Relaxed crystal structures

Cs2CoAlO4 (C2), relaxed in r2SCAN+U:
{"group": "C2", "cell": {"a": 9.987, "b": 5.81, "c": 10.093, "beta": 108.14}, "sites": [["Co", "4c", 0.8101, 0, 0.9333], ["Al", "4c", 0.3145, 0.0094, 0.4417], ["Cs", "4c", 0.5703, 0.0022, 0.1881], ["Cs", "4c", 0.0558, 0.006, 0.6856], ["O", "4c", 0.7953, 0.2592, 0.0319], ["O", "2a", 0, 0.9281, 0], ["O", "4c", 0.7455, 0.0363, 0.742], ["O", "4c", 0.2527, 0.2526, 0.5101], ["O", "2b", 0, 0.5028, 0.5]]}

Cs3CoFeO5 (Cmc21), relaxed in r2SCAN+U:
{"group": "Cmc2_1", "cell": {"a": 5.956, "b": 18.836, "c": 7.623}, "sites": [["Cs", "4a", 0, 0.0261, -0.0928], ["Cs", "4a", 0, 0.2019, 0.2192], ["Cs", "4a", 0, 0.4034, 1], ["Co", "4a", 0, 0.1839, 0.7207], ["Fe", "4a", 0, 0.3515, 0.4927], ["O", "4a", 0, 0.1223, 0.5479], ["O", "4a", 0, 0.2757, 0.6553], ["O", "4a", 0, 0.4374, 0.5919], ["O", "8b", 0.2463, 0.1652, 0.8522]]}

Cs3CoFeO5 (C2221), relaxed in r2SCAN+U:
{"group": "C222_1", "cell": {"a": 5.757, "b": 23.499, "c": 6.11}, "sites": [["Fe", "4b", 0, 0.0431, 0.25], ["Co", "4b", 0, 0.6322, 0.25], ["Cs", "4b", 0, 0.455, 0.25], ["Cs", "4b", 0, 0.8634, 0.25], ["Cs", "4b", 0, 0.2308, 0.25], ["O", "4a", 0.0701, 0, 0], ["O", "8c", 0.2555, 0.0864, 0.3307], ["O", "8c", 0.4137, 0.1733, 0.0243]]}
